Relaxed structures from a DFT study of an O vacancy near the interface of Al2O3 on As-terminated In0.5Ga0.5As(001)

They can include metastable forms and reference structures, such as a clean host or a free molecule. Learned potentials proposed many of the starting structures, and made any amorphous part.

A periodic cell (Al58As56Ga24H4In24O80), relaxed in r2SCAN:
246
Lattice="11.849 0 0 0 11.7451 0 -0.5169 -0.4714 31.2563" pbc="T T T"
As 7.959 2.137 0.177
As 4.157 4.739 0.231
As 0.884 0.72 0.257
As 8.113 7.768 0.279
As 10.648 4.86 0.418
H 5.258 5.772 0.414
As 0.675 6.521 0.512
As 9.61 9.726 0.638
As 3.44 9.353 0.678
In 11.801 2.774 1.563
In 5.747 2.946 1.643
In 5.785 8.746 1.563
Ga 2.637 11.484 1.621
Ga 8.53 0.043 1.712
Ga 2.629 5.737 1.91
Ga 9.007 5.952 1.875
In 11.702 8.629 1.886
As 4.124 1.32 2.991
As 10.081 1.407 3.104
As 7.392 4.418 3.105
As 4.195 7.205 3.193
As 7.271 10.198 3.194
As 1.432 4.121 3.293
As 1.394 10.144 3.319
As 10.149 7.302 3.514
In 5.667 -0.066 4.621
Ga 8.694 2.842 4.57
Ga 2.87 2.727 4.656
In 5.73 5.72 4.681
Ga 2.816 8.651 4.674
In 11.583 11.633 4.659
In 11.734 5.652 4.763
Ga 8.663 8.763 4.755
As 1.446 1.29 6.105
As 7.338 1.364 6.069
As 4.193 4.197 6.15
As 10.043 4.23 6.145
As 7.314 7.221 6.146
As 4.142 10.165 6.129
As 1.473 7.185 6.157
As 10.055 10.18 6.194
Ga 8.686 -0.091 7.579
In 5.79 2.772 7.635
In 11.704 2.773 7.564
Ga 2.822 5.698 7.573
Ga 8.702 5.747 7.588
In 5.737 8.7 7.601
In 11.687 8.655 7.602
Ga 2.778 11.59 7.615
As 10.097 1.317 9.029
As 1.442 4.259 9.029
As 4.174 7.165 9.029
As 7.349 10.167 9.045
As 4.171 1.304 9.089
As 7.367 4.278 9.086
As 10.074 7.192 9.075
As 1.435 10.113 9.091
In 11.666 -0.151 10.527
Ga 2.81 2.819 10.501
Ga 8.77 2.789 10.485
In 5.743 5.738 10.546
In 11.671 5.681 10.513
Ga 2.821 8.6 10.499
Ga 8.694 8.692 10.513
In 5.784 -0.152 10.566
As 1.421 1.377 11.934
As 7.422 1.357 11.975
As 10.12 4.178 12.006
As 4.17 4.252 12.032
As 1.454 7.121 11.955
As 7.338 7.211 11.998
As 4.225 10.027 11.958
As 10.051 10.149 11.998
Ga 2.836 -0.152 13.228
In -0.184 8.591 13.338
Ga 8.698 5.666 13.361
Ga 8.748 -0.074 13.499
In 5.861 2.825 13.46
Ga 2.772 5.689 13.504
In -0.122 2.763 13.557
In 5.796 8.641 13.585
As 1.377 10.226 14.61
As 4.277 1.179 14.694
As 10.103 7.057 14.765
As 7.373 4.341 14.987
As 4.07 7.181 14.999
As 7.455 10.193 14.971
As 10.157 1.321 15.111
As 1.49 4.171 15.09
Ga 8.964 8.66 16.237
Ga 2.74 8.945 16.153
Ga 2.995 2.49 16.282
In 5.671 -0.236 16.427
In -0.24 5.68 16.41
In -0.099 11.385 16.441
Ga 8.735 2.883 16.471
In 5.629 5.682 16.514
As 0.783 7.91 17.4
As 7.19 7.537 17.528
As 2.117 0.527 17.713
As 4.621 3.547 17.736
H 8.47 0.309 17.806
As 7.358 1.344 17.841
As 10.721 9.417 17.868
As 3.752 10.386 17.875
As 10.072 4.437 18.163
H 1.208 7.69 18.839
Al 8.497 6.145 19.044
Al 3.073 3.998 19.434
O 0.082 1.961 19.818
O 1.46 4.7 19.755
O 9.681 11.442 19.816
Al -0.105 3.755 19.864
Al 1.643 1.04 20.049
O 6.955 5.911 19.961
Al 6.892 7.893 19.963
O 6.891 9.669 20.144
O 8.835 7.539 20.229
Al 7.516 1.749 20.31
O 4.585 0.371 20.39
Al 10.494 1.05 20.479
O 9.199 2.319 20.526
O 2.812 2.467 20.454
O 3.873 5.193 20.579
Al 8.373 10.644 20.561
Al 4.506 1.986 20.829
O 6.116 2.773 20.782
Al 5.693 10.884 20.784
Al 5.533 5.75 20.952
Al 2.16 5.885 21.049
O 7.207 0.154 21.067
O 5.446 7.539 21.124
O 1.204 -0.182 21.182
O 2.625 7.574 21.418
O 11.229 3.849 21.584
O 0.394 6.402 21.609
Al 9.814 8.127 21.58
O 11.466 8.879 21.814
O 9.037 9.717 21.917
Al 9.389 3.312 22.036
Al 4.131 8.343 22.059
O 4.744 10.058 22.087
O 10.759 0.828 22.195
Al 0.518 10.46 22.316
O 6.372 5.086 22.415
Al 1.046 7.902 22.38
O 4.379 2.706 22.533
Al 6.239 3.28 22.549
O 2.052 4.857 22.534
Al 8.257 5.46 22.515
Al 0.229 4.992 22.647
O 7.826 2.395 22.671
O 9.106 7.042 22.868
Al 2.765 3.342 22.951
O 1.824 9.476 23.027
Al -0.37 1.902 23.321
O 1.27 2.552 23.343
Al 9.588 10.314 23.46
O 10.141 2.982 23.724
Al 4.742 11.009 23.652
O 5.896 0.76 23.78
O 4.011 7.769 23.76
O 11.269 10.606 23.844
Al 7.57 1.269 23.997
O 8.452 -0.257 24.102
O 1.152 7.379 24.1
O 3.539 0.578 24.185
O 8.394 4.968 24.342
O -0.376 5.185 24.325
O 6.099 3.275 24.36
O 6.024 9.975 24.45
Al 4.673 1.994 24.497
Al 8.641 7.293 24.637
Al 2.468 8.656 24.573
O 8.867 9.088 24.593
O 3.208 3.307 24.718
O 6.892 6.857 24.696
O 0.057 1.319 24.94
Al 9.971 4.318 24.911
Al 5.177 7.178 24.939
O 3.674 10.016 24.882
Al 6.652 4.933 25.004
Al 7.614 10.215 25.066
Al 1.514 2.367 25.265
O 4.917 5.472 25.307
Al -0.181 -0.324 25.364
Al 0.732 6.197 25.352
Al 2.968 -0.261 25.719
O 7.925 1.664 25.743
Al 3.496 4.624 25.903
O 1.307 10.739 25.938
O 2.358 5.9 25.993
O 9.629 6.806 25.966
Al 5.197 9.845 26.07
O 4.943 2.018 26.299
O 0.927 3.612 26.309
O 2.163 8.441 26.334
O 2.441 1.306 26.364
O 5.101 8.119 26.425
O 10.313 0.067 26.471
O 9.843 3.47 26.458
Al 9.516 1.689 26.593
Al 6.587 2.491 26.612
O 6.837 4.255 26.661
O 7.008 10.143 26.684
O 4.347 11.131 26.94
O 0.247 6.75 26.977
Al 10.502 7.558 27.285
O 11.089 9.264 27.252
Al 1.085 9.557 27.356
O 3.44 3.852 27.526
Al 2.088 6.995 27.519
Al 3.504 2.038 27.589
Al 1.077 3.634 28.036
Al 10.601 10.845 27.983
Al 5.135 7.644 28.145
O 6.903 2.073 28.295
Al 9.662 3.726 28.297
Al 6.734 4.915 28.288
O 3.775 6.538 28.312
Al 7.674 9.988 28.319
O 9.374 1.936 28.367
O 8.471 8.449 28.358
O 0.44 11.123 28.396
O 6.558 6.646 28.469
O 1.835 2.123 28.696
O 11.316 4.098 28.719
O 1.745 8.479 28.688
O 9.018 11.124 28.695
Al 4.731 11.241 28.704
O 8.431 4.933 28.766
O 1.642 5.288 28.75
O 4.469 1.355 28.942
O 10.318 6.756 28.89
O 4.675 9.194 28.877
Al 3.581 4.899 29.027
O 6.538 11.189 29.036
Al 7.969 0.839 29.131
Al 8.434 6.857 29.142
O 5.425 4.135 29.177
O 2.954 11.073 29.255
Al 1.514 0.461 29.387
Al -0.112 5.728 29.366
Al 5.726 2.4 29.615
Al 3.011 9.311 29.635
H 9.53 9.432 30.465

A periodic cell (Al58As56Ga24H4In24O80, charge +2), relaxed in r2SCAN:
246
Lattice="11.849 0 0 0 11.7451 0 -0.5169 -0.4714 31.2563" pbc="T T T"
As 7.953 2.138 0.152
As 4.131 4.74 0.197
As 0.593 6.547 0.238
As 8.28 7.819 0.217
As 0.887 0.705 0.313
As 10.616 4.847 0.313
H 5.209 5.795 0.387
As 9.717 9.819 0.596
As 3.731 9.534 0.962
In 6.196 8.907 1.428
In 11.818 2.844 1.542
In 5.714 2.98 1.56
Ga 8.582 0.128 1.686
Ga 2.458 5.791 1.673
Ga 9.085 5.962 1.847
In 11.747 8.597 1.788
Ga 2.55 11.64 1.864
As 3.866 7.633 2.662
As 4.154 1.418 3.03
As 7.38 4.483 2.983
As 10.068 1.539 3.075
As 1.43 4.243 3.238
As 7.379 10.325 3.237
As 1.25 10.208 3.34
As 10.18 7.359 3.469
In 5.676 -0.002 4.64
Ga 2.869 2.864 4.618
Ga 8.67 2.943 4.566
Ga 2.724 8.783 4.642
In 11.524 0.059 4.678
In 5.905 5.817 4.653
Ga 8.761 8.862 4.745
In 11.732 5.72 4.759
As 7.332 1.458 6.05
As 4.191 4.404 6.035
As 1.462 1.412 6.065
As 10.031 4.31 6.125
As 1.473 7.266 6.125
As 7.347 7.38 6.125
As 4.122 10.226 6.085
As 10.083 10.285 6.21
Ga 2.776 -0.061 7.584
Ga 8.676 -0.001 7.588
In 5.782 2.919 7.577
In 11.698 2.853 7.564
Ga 2.823 5.821 7.573
Ga 8.706 5.822 7.589
In 11.713 8.748 7.608
In 5.713 8.799 7.606
As 4.171 1.421 9.02
As 10.098 1.393 9.021
As 1.446 4.352 8.993
As 4.18 7.249 9.028
As 10.076 7.281 9.045
As 7.338 10.254 9.03
As 7.36 4.366 9.068
As 1.452 10.213 9.075
In 11.662 -0.081 10.533
In 5.771 -0.047 10.541
Ga 2.803 2.9 10.479
Ga 8.763 2.859 10.482
In 11.666 5.759 10.503
Ga 2.821 8.688 10.501
Ga 8.687 8.766 10.505
In 5.739 5.809 10.559
As 1.421 1.454 11.912
As 1.449 7.197 11.937
As 4.229 10.114 11.935
As 7.418 1.424 11.964
As 10.118 4.248 11.986
As 4.165 4.309 12.015
As 7.343 7.279 11.986
As 10.048 10.206 11.984
Ga 2.827 -0.085 13.217
In -0.201 8.64 13.345
Ga 8.691 5.721 13.363
Ga 8.739 -0.025 13.497
In -0.13 2.824 13.55
In 5.851 2.88 13.464
Ga 2.762 5.744 13.491
In 5.791 8.706 13.573
As 1.368 10.284 14.586
As 4.27 1.228 14.686
As 10.097 7.096 14.773
As 7.366 4.388 14.984
As 4.069 7.23 14.972
As 7.45 10.233 14.969
As 10.153 1.366 15.092
As 1.487 4.223 15.078
Ga 2.729 8.989 16.122
Ga 2.983 2.53 16.28
Ga 8.947 8.689 16.252
In 5.659 -0.197 16.419
In -0.245 5.71 16.425
In -0.107 11.423 16.434
Ga 8.733 2.917 16.469
In 5.603 5.717 16.512
As 0.783 7.949 17.38
As 7.177 7.54 17.544
As 2.111 0.558 17.709
As 4.605 3.576 17.739
H 8.473 0.326 17.776
As 7.362 1.361 17.828
As 10.719 9.452 17.861
As 3.743 10.413 17.851
As 10.081 4.432 18.171
H 1.229 7.745 18.814
Al 8.485 6.128 19.041
Al 3.064 3.982 19.462
O 0.078 1.921 19.844
O 1.447 4.671 19.799
O 9.649 11.405 19.811
Al -0.114 3.717 19.894
O 6.955 5.887 19.995
Al 6.873 7.857 19.99
Al 1.648 1.008 20.067
O 8.834 7.512 20.221
O 6.866 9.629 20.17
Al 7.512 1.711 20.301
O 4.563 0.331 20.398
Al 10.487 0.995 20.481
O 9.199 2.268 20.547
O 2.813 2.448 20.494
O 3.865 5.159 20.619
Al 8.352 10.603 20.57
Al 4.507 1.945 20.841
O 6.114 2.737 20.793
Al 5.67 10.845 20.798
Al 5.526 5.712 20.984
O 7.187 0.12 21.067
Al 2.144 5.85 21.096
O 1.238 -0.23 21.196
O 5.429 7.497 21.165
O 2.592 7.536 21.47
O 11.223 3.797 21.619
Al 9.811 8.084 21.574
O 0.377 6.343 21.692
O 11.458 8.836 21.825
O 9.027 9.669 21.919
Al 9.383 3.261 22.049
Al 4.103 8.297 22.092
O 4.712 10.014 22.101
O 10.78 0.726 22.192
Al 0.513 10.422 22.32
Al 1.009 7.853 22.447
O 6.369 5.037 22.451
Al 8.257 5.409 22.507
O 4.389 2.637 22.561
Al 6.24 3.228 22.566
O 2.073 4.827 22.583
O 7.82 2.345 22.692
Al 0.246 4.91 22.707
Al 2.767 3.288 22.937
O 9.092 6.992 22.856
O 1.8 9.429 23.078
Al -0.36 1.827 23.304
O 1.252 2.542 23.334
Al 9.585 10.243 23.464
O 10.138 2.89 23.736
Al 4.716 10.946 23.662
O 5.889 0.684 23.792
O 3.977 7.727 23.804
O 11.259 10.522 23.868
Al 7.569 1.193 23.989
O 8.444 -0.33 24.101
O 3.52 0.506 24.21
O 1.068 7.37 24.203
O 6.094 3.213 24.389
O 8.4 4.945 24.365
O -0.378 5.108 24.387
Al 4.663 1.922 24.489
O 5.987 9.892 24.457
Al 8.651 7.218 24.626
Al 2.43 8.61 24.624
O 8.845 9.021 24.596
O 3.2 3.23 24.722
O 6.887 6.81 24.744
O 0.115 1.214 24.896
Al 9.961 4.232 24.905
O 3.657 9.956 24.933
Al 6.629 4.894 24.997
Al 5.168 7.144 24.962
Al 7.587 10.145 25.039
Al 1.528 2.292 25.259
O 4.883 5.434 25.309
Al -0.165 11.341 25.365
Al 0.633 6.18 25.452
O 7.941 1.599 25.731
Al 2.948 -0.331 25.752
Al 3.457 4.573 25.884
O 9.733 6.812 25.924
O 2.288 5.83 26.028
O 1.302 10.649 25.991
Al 5.178 9.799 26.087
O 4.955 1.888 26.291
O 0.931 3.493 26.344
O 2.435 1.231 26.392
O 2.147 8.358 26.41
O 10.374 0.053 26.506
O 9.825 3.417 26.466
O 5.1 8.077 26.471
Al 9.518 1.642 26.593
Al 6.587 2.432 26.559
O 6.81 4.2 26.654
O 6.992 10.13 26.671
O 4.281 11.002 27.043
O 0.216 6.656 27.207
Al 10.312 7.654 27.342
O 11.115 9.253 27.318
Al 1.106 9.487 27.431
O 3.495 3.762 27.49
Al 3.545 1.954 27.565
Al 2.147 6.914 27.553
Al 10.668 10.858 28.019
Al 1.083 3.514 28.064
Al 5.147 7.574 28.171
O 8.536 8.373 28.178
O 6.906 1.985 28.252
Al 9.662 3.674 28.302
Al 6.722 4.84 28.278
O 3.808 6.453 28.322
Al 7.717 9.935 28.263
O 9.386 1.879 28.381
O 6.578 6.587 28.488
O 0.515 11.059 28.481
O 11.321 4.082 28.668
O 1.711 5.165 28.72
O 9.046 11.067 28.69
O 1.877 2.039 28.75
O 8.409 4.862 28.758
O 1.786 8.395 28.788
Al 4.744 11.144 28.781
O 10.217 6.717 28.872
O 4.474 1.26 28.952
Al 3.588 4.795 28.99
Al -0.077 5.803 28.967
O 4.687 9.059 29.023
Al 7.986 0.784 29.109
Al 8.402 6.79 29.076
O 6.564 11.08 29.062
O 5.432 4.054 29.183
Al 1.588 0.394 29.475
O 3.022 10.951 29.51
Al 5.742 2.319 29.569
Al 3.041 9.167 29.755
H 9.617 9.517 30.417

A periodic cell (Al58As56Ga24H4In24O80, charge +2), relaxed in r2SCAN:
246
Lattice="11.849 0 0 0 11.7451 0 -0.5169 -0.4714 31.2563" pbc="T T T"
As 7.938 2.079 0.194
As 4.12 4.712 0.159
As 0.597 6.529 0.215
As 8.285 7.793 0.194
As 0.935 0.723 0.271
As 10.624 4.824 0.299
H 5.205 5.759 0.356
As 9.711 9.792 0.6
As 3.743 9.526 0.916
In 6.2 8.874 1.429
In -0.021 2.829 1.543
In 5.694 2.98 1.594
Ga 8.579 0.091 1.72
Ga 2.462 5.775 1.654
Ga 9.089 5.951 1.831
In 11.746 8.578 1.786
Ga 2.561 11.625 1.841
As 3.87 7.628 2.63
As 4.142 1.403 3.048
As 7.381 4.48 2.991
As 10.077 1.52 3.081
As 1.43 4.243 3.238
As 1.256 10.202 3.326
As 7.362 10.299 3.251
As 10.174 7.344 3.469
Ga 2.855 2.86 4.634
Ga 8.675 2.932 4.577
Ga 2.728 8.777 4.638
In 5.671 -0.012 4.663
In 11.532 0.048 4.694
In 5.91 5.796 4.69
In 11.728 5.713 4.772
Ga 8.756 8.852 4.759
As 1.444 1.421 6.091
As 7.324 1.459 6.066
As 10.019 4.312 6.143
As 4.172 4.402 6.059
As 1.465 7.27 6.133
As 4.114 10.216 6.104
As 7.329 7.39 6.15
As 10.069 10.288 6.224
Ga 2.763 -0.061 7.598
Ga 8.664 0.006 7.618
In 5.764 2.915 7.601
In 11.676 2.861 7.605
Ga 2.801 5.826 7.605
Ga 8.686 5.831 7.609
In 11.7 8.752 7.625
In 5.699 8.804 7.66
As 4.145 1.421 9.041
As 1.417 4.365 9.041
As 10.064 1.412 9.066
As 7.326 4.386 9.085
As 4.141 7.261 9.075
As 10.051 7.297 9.061
As 1.427 10.23 9.089
As 7.326 10.275 9.08
Ga 2.774 2.887 10.518
Ga 8.716 2.896 10.521
In 11.622 5.786 10.543
Ga 2.769 8.709 10.547
In 11.65 -0.061 10.562
In 5.739 -0.026 10.591
In 5.698 5.81 10.6
Ga 8.688 8.787 10.556
As 1.386 1.46 11.978
As 7.36 1.482 12.012
As 10.072 4.283 12.032
As 1.361 7.252 11.992
As 7.308 7.301 12.003
As 4.18 10.138 11.977
As 10.074 10.225 12.04
As 4.117 4.302 12.053
Ga 2.78 -0.09 13.304
Ga 8.651 5.774 13.408
Ga 8.744 0.036 13.479
Ga 2.66 5.74 13.477
In -0.197 8.713 13.526
In -0.177 2.855 13.599
In 5.78 2.896 13.572
In 5.743 8.711 13.595
As 4.122 1.297 14.796
As 1.425 10.312 14.822
As 4 7.176 14.922
As 9.963 7.19 14.881
As 7.401 10.326 14.894
As 10.115 1.391 15.125
As 1.375 4.316 15.13
As 7.313 4.472 15.052
Ga 8.765 8.824 16.324
Ga 2.838 8.905 16.286
In 5.603 -0.163 16.382
Ga 2.761 2.587 16.407
Ga 8.689 2.968 16.464
In 11.505 5.825 16.505
In -0.113 -0.181 16.615
In 5.497 5.759 16.57
As 0.741 8.02 17.506
As 6.582 7.983 17.527
H 8.41 0.35 17.702
As 2.084 0.656 17.788
As 7.309 1.393 17.752
As 4.541 3.557 17.753
As 10.625 9.512 17.93
As 4.678 9.622 17.881
As 9.972 4.503 18.244
H 1.077 7.747 18.959
Al 2.984 3.949 19.452
O 9.551 -0.223 19.744
O 1.383 4.662 19.781
O 6.863 5.841 19.849
Al -0.199 3.762 19.875
Al 6.916 7.794 19.925
O -0.032 1.976 20.048
Al 1.543 1.06 20.103
Al 8.61 5.618 20.062
Al 7.443 1.718 20.185
O 6.925 9.566 20.207
O 4.47 0.312 20.32
O 8.769 7.416 20.412
Al 10.356 1.056 20.516
O 9.099 2.348 20.543
Al 8.305 10.639 20.513
O 3.797 5.132 20.6
Al 5.587 10.774 20.594
O 2.727 2.493 20.677
O 6.063 2.753 20.714
Al 4.471 1.919 20.775
O 7.087 0.135 20.929
Al 5.454 5.703 20.894
Al 2.106 5.82 21.081
O 5.443 7.467 21.11
O 1.156 -0.139 21.294
O 2.614 7.492 21.453
O 11.056 3.967 21.578
Al 9.856 8.197 21.643
O 0.373 6.382 21.661
O -0.305 8.873 21.847
O 9.125 9.819 21.856
Al 9.276 3.415 22.001
Al 4.133 8.275 22.031
O 4.713 9.992 22.012
O 10.485 0.666 22.278
O 6.248 5.064 22.407
Al 1.062 7.834 22.443
Al 0.662 10.376 22.368
O 4.39 2.592 22.517
Al 6.15 3.266 22.47
O 1.961 4.731 22.533
O 7.779 2.529 22.65
Al 2.681 3.151 22.715
Al 0.166 4.976 22.679
Al 7.96 5.787 22.859
O 9.305 7.067 22.957
O 1.926 9.37 23.074
Al 9.752 10.81 23.177
Al 11.388 1.784 23.329
O 1.21 2.375 23.287
O 10.102 2.968 23.646
Al 4.784 10.925 23.567
O 5.893 0.691 23.733
O 4.079 7.679 23.747
O 11.408 10.669 23.823
O 8.472 -0.056 23.988
Al 7.489 1.409 23.984
O 3.528 0.442 24.13
O 7.088 6.969 24.243
O 1.161 7.31 24.179
O 6.082 3.111 24.326
Al 4.623 1.88 24.416
O 8.314 4.797 24.384
O 11.441 5.129 24.381
O 6.113 9.937 24.362
O 9.046 9.348 24.51
O 3.195 3.223 24.615
Al 8.813 7.624 24.587
Al 2.561 8.531 24.602
Al 5.391 7.147 24.788
Al 9.95 4.231 24.9
O 3.764 9.91 24.885
Al 7.71 10.364 24.915
O -0.039 1.328 25
Al 6.649 4.613 25.072
Al 1.522 2.314 25.2
O 5.069 5.446 25.265
Al -0.12 -0.361 25.393
Al 0.729 6.099 25.418
Al 3.011 -0.37 25.689
O 7.933 1.612 25.768
Al 3.556 4.559 25.781
O 9.651 6.917 25.907
O 2.405 5.828 25.971
Al 5.315 9.803 25.993
O 1.351 10.646 25.966
O 4.954 1.831 26.242
O 2.447 1.218 26.295
O 0.983 3.56 26.279
O 5.342 8.048 26.344
O 9.858 3.398 26.449
O 2.237 8.35 26.386
O 10.368 -0.008 26.518
Al 9.552 1.611 26.583
O 7.115 10.23 26.57
Al 6.568 2.27 26.689
O 6.796 4.042 26.72
O 4.361 10.973 26.97
O 0.255 6.62 27.134
Al 10.359 7.648 27.313
O 11.175 9.225 27.327
O 3.568 3.755 27.408
Al 1.164 9.47 27.399
Al 3.54 1.938 27.504
Al 2.212 6.89 27.511
Al 1.12 3.525 28.003
Al 10.704 10.82 28.03
Al 5.224 7.544 28.058
O 3.882 6.429 28.243
O 8.542 8.371 28.165
Al 7.761 9.945 28.192
Al 9.705 3.645 28.296
Al 6.756 4.772 28.315
O 6.91 1.907 28.354
O 9.403 1.861 28.37
O 6.624 6.527 28.433
O 0.56 11.05 28.45
O 11.368 4.071 28.636
O 1.908 2.033 28.664
O 8.451 4.829 28.742
O 1.764 5.168 28.66
O 9.092 11.04 28.724
Al 4.778 11.105 28.713
O 10.249 6.698 28.822
O 1.822 8.348 28.751
O 4.467 1.228 28.899
Al 3.641 4.775 28.928
Al -0.037 5.797 28.937
O 4.721 9.012 28.919
Al 8.428 6.778 29.036
O 6.589 11.034 29.024
Al 8.03 0.738 29.169
O 5.447 4.005 29.2
Al 1.64 0.38 29.432
O 3.059 10.905 29.441
Al 5.705 2.26 29.632
Al 3.095 9.121 29.7
H 9.6 9.515 30.423

A periodic cell (Al58As56Ga24H4In24O80), relaxed in r2SCAN:
246
Lattice="11.849 0 0 0 11.7451 0 -0.5169 -0.4714 31.2563" pbc="T T T"
As 0.894 0.711 0.223
As 7.97 2.128 0.163
As 4.169 4.723 0.217
As 8.124 7.766 0.262
As 10.654 4.848 0.416
H 5.27 5.754 0.408
As 0.683 6.512 0.527
As 9.619 9.719 0.636
As 3.439 9.343 0.655
In 11.804 2.753 1.555
In 5.75 2.93 1.645
In 5.778 8.739 1.565
Ga 2.635 11.471 1.608
Ga 8.534 0.035 1.712
Ga 2.64 5.715 1.909
Ga 9.005 5.944 1.868
In 11.698 8.619 1.905
As 4.118 1.306 2.991
As 10.083 1.396 3.106
As 7.39 4.41 3.106
As 4.193 7.191 3.193
As 7.271 10.189 3.189
As 1.43 4.105 3.29
As 1.398 10.139 3.323
As 10.138 7.286 3.52
Ga 8.691 2.832 4.577
In 5.661 11.663 4.626
Ga 2.861 2.713 4.666
In 5.723 5.708 4.692
Ga 2.815 8.637 4.683
In 11.58 11.623 4.672
In 11.729 5.634 4.768
Ga 8.652 8.753 4.765
As 1.433 1.286 6.122
As 7.328 1.353 6.074
As 4.143 10.147 6.14
As 4.178 4.189 6.161
As 10.034 4.221 6.155
As 1.462 7.172 6.165
As 7.294 7.22 6.159
As 10.042 10.174 6.204
Ga 8.673 -0.096 7.6
In 5.773 2.758 7.645
In 11.688 2.767 7.594
Ga 2.803 5.685 7.597
Ga 8.684 5.741 7.596
In 11.674 8.645 7.612
In 5.726 8.691 7.645
Ga 2.771 11.574 7.619
As 4.155 1.285 9.096
As 10.072 1.318 9.061
As 1.423 4.251 9.067
As 7.343 4.275 9.091
As 4.141 7.158 9.062
As 10.054 7.186 9.08
As 1.422 10.109 9.093
As 7.344 10.168 9.086
In 11.666 -0.15 10.538
Ga 2.792 2.783 10.525
Ga 8.736 2.801 10.514
In 11.636 5.685 10.54
Ga 2.778 8.597 10.534
Ga 8.703 8.687 10.549
In 5.765 -0.151 10.604
In 5.712 5.715 10.569
As 1.4 1.358 11.983
As 7.384 1.385 12.014
As 10.092 4.182 12.042
As 1.381 7.143 11.998
As 7.319 7.198 11.998
As 4.191 10.025 11.983
As 10.092 10.141 12.028
As 4.141 4.215 12.051
Ga 2.808 -0.179 13.295
Ga 8.671 5.681 13.393
Ga 8.778 -0.049 13.468
Ga 2.692 5.643 13.476
In -0.171 8.635 13.491
In -0.145 2.767 13.595
In 5.813 2.818 13.554
In 5.761 8.609 13.583
As 4.158 1.218 14.783
As 9.982 7.123 14.846
As 1.453 10.218 14.807
As 4.024 7.087 14.93
As 7.431 10.233 14.87
As 10.154 1.3 15.128
As 1.421 4.212 15.135
As 7.345 4.386 15.054
Ga 8.797 8.75 16.303
Ga 2.873 8.833 16.276
In 5.645 11.496 16.345
Ga 2.815 2.479 16.427
In 11.557 5.775 16.432
Ga 8.733 2.881 16.45
In 5.539 5.69 16.568
In -0.055 11.48 16.603
As 6.603 7.939 17.512
As 0.765 7.957 17.49
As 7.339 1.304 17.741
H 8.449 0.262 17.751
As 2.164 0.518 17.787
As 4.59 3.499 17.761
As 10.649 9.442 17.912
As 4.697 9.574 17.871
As 10.032 4.483 18.174
H 1.077 7.644 18.941
Al 3.059 3.959 19.462
O 0.03 2.053 19.825
Al -0.131 3.83 19.838
O 1.467 4.711 19.756
O 6.913 5.83 19.796
Al 8.671 5.594 19.914
Al 6.968 7.797 19.899
O 9.721 11.427 19.901
Al 1.557 1.099 20.041
Al 7.471 1.708 20.15
O 6.994 9.575 20.2
O 8.83 7.399 20.309
O 4.552 0.326 20.369
Al 10.471 1.115 20.416
O 9.108 2.355 20.391
O 2.778 2.486 20.614
O 3.88 5.155 20.6
Al 8.384 10.629 20.595
Al 5.672 10.791 20.626
Al 4.51 1.94 20.814
O 6.133 2.728 20.763
Al 5.555 5.69 20.9
O 7.173 0.134 20.957
Al 2.187 5.869 21.052
O 5.529 7.46 21.124
O 0.932 -0.046 21.22
O 2.681 7.557 21.415
O 11.166 3.944 21.563
O 0.429 6.425 21.595
Al 9.838 8.108 21.603
O 11.487 8.867 21.844
O 9.067 9.693 21.948
Al 4.223 8.291 22.026
O 4.79 10.015 22.037
Al 9.527 2.988 22.064
O 10.498 1.314 22.179
Al 0.535 10.432 22.301
O 6.425 5.039 22.363
Al 1.106 7.906 22.358
O 4.436 2.669 22.531
Al 6.273 3.235 22.522
O 2.031 4.813 22.52
Al 8.272 5.47 22.545
Al 0.22 5.024 22.637
O 7.9 2.425 22.705
Al 2.771 3.27 22.83
O 9.182 7.029 22.924
O 1.856 9.502 22.993
O 1.307 2.471 23.339
Al -0.362 1.984 23.42
Al 9.604 10.289 23.485
Al 4.803 10.993 23.592
O 4.066 7.761 23.741
O 11.264 10.784 23.746
O 5.945 0.754 23.755
O 10.212 3.139 23.807
Al 7.602 1.275 24.01
O 8.475 -0.267 24.094
O 3.585 0.558 24.139
O 1.23 7.403 24.073
O 6.141 3.253 24.34
O 8.408 4.932 24.283
O -0.325 5.264 24.323
O 6.07 9.962 24.428
Al 4.698 1.99 24.457
Al 2.529 8.663 24.543
O 3.228 3.298 24.66
O 6.935 6.843 24.692
Al 8.673 7.295 24.658
O 8.928 9.086 24.655
O 3.723 10.012 24.843
Al 5.212 7.158 24.928
O 0.035 1.397 25.028
Al 10.01 4.469 25
Al 6.678 4.902 24.986
Al 7.643 10.22 25.077
Al -0.158 -0.276 25.35
Al 1.575 2.393 25.25
O 4.956 5.448 25.273
Al 0.822 6.22 25.321
Al 3.006 -0.266 25.671
O 7.974 1.667 25.741
Al 3.524 4.603 25.862
O 9.666 6.674 25.946
O 1.324 10.736 25.866
O 2.434 5.922 25.975
Al 5.221 9.834 26.042
O 2.479 1.298 26.326
O 4.975 2.014 26.268
O 0.996 3.65 26.287
O 2.211 8.455 26.308
O 10.315 0.048 26.446
O 5.132 8.108 26.408
O 9.868 3.513 26.493
Al 9.572 1.716 26.582
Al 6.619 2.482 26.601
O 6.877 4.248 26.646
O 7.024 10.127 26.681
O 0.298 6.76 26.928
O 4.37 11.121 26.911
O 11.11 9.236 27.208
Al 10.544 7.514 27.26
Al 1.111 9.552 27.312
O 3.476 3.847 27.499
Al 2.13 7.001 27.505
Al 3.539 2.03 27.561
Al 10.62 10.817 27.949
Al 1.116 3.639 28.019
Al 5.166 7.641 28.132
O 6.937 2.063 28.281
Al 9.696 3.718 28.331
Al 6.764 4.91 28.276
O 3.808 6.538 28.309
O 8.517 8.424 28.314
Al 7.704 9.966 28.312
O 0.465 11.112 28.34
O 9.416 1.923 28.362
O 6.588 6.642 28.45
O 1.864 2.113 28.657
O 11.362 4.078 28.731
O 1.672 5.293 28.734
O 1.768 8.481 28.657
O 9.048 11.102 28.681
Al 4.758 11.229 28.678
O 8.455 4.928 28.773
O 4.501 1.345 28.913
O 10.365 6.728 28.867
O 4.698 9.193 28.857
Al 3.618 4.892 29.007
O 6.567 11.175 29.021
Al 8.001 0.824 29.117
Al 8.47 6.846 29.136
O 5.454 4.125 29.159
O 2.976 11.07 29.227
Al 1.534 0.452 29.353
Al -0.074 5.706 29.392
Al 5.755 2.388 29.6
Al 3.03 9.31 29.614
H 9.56 9.428 30.468
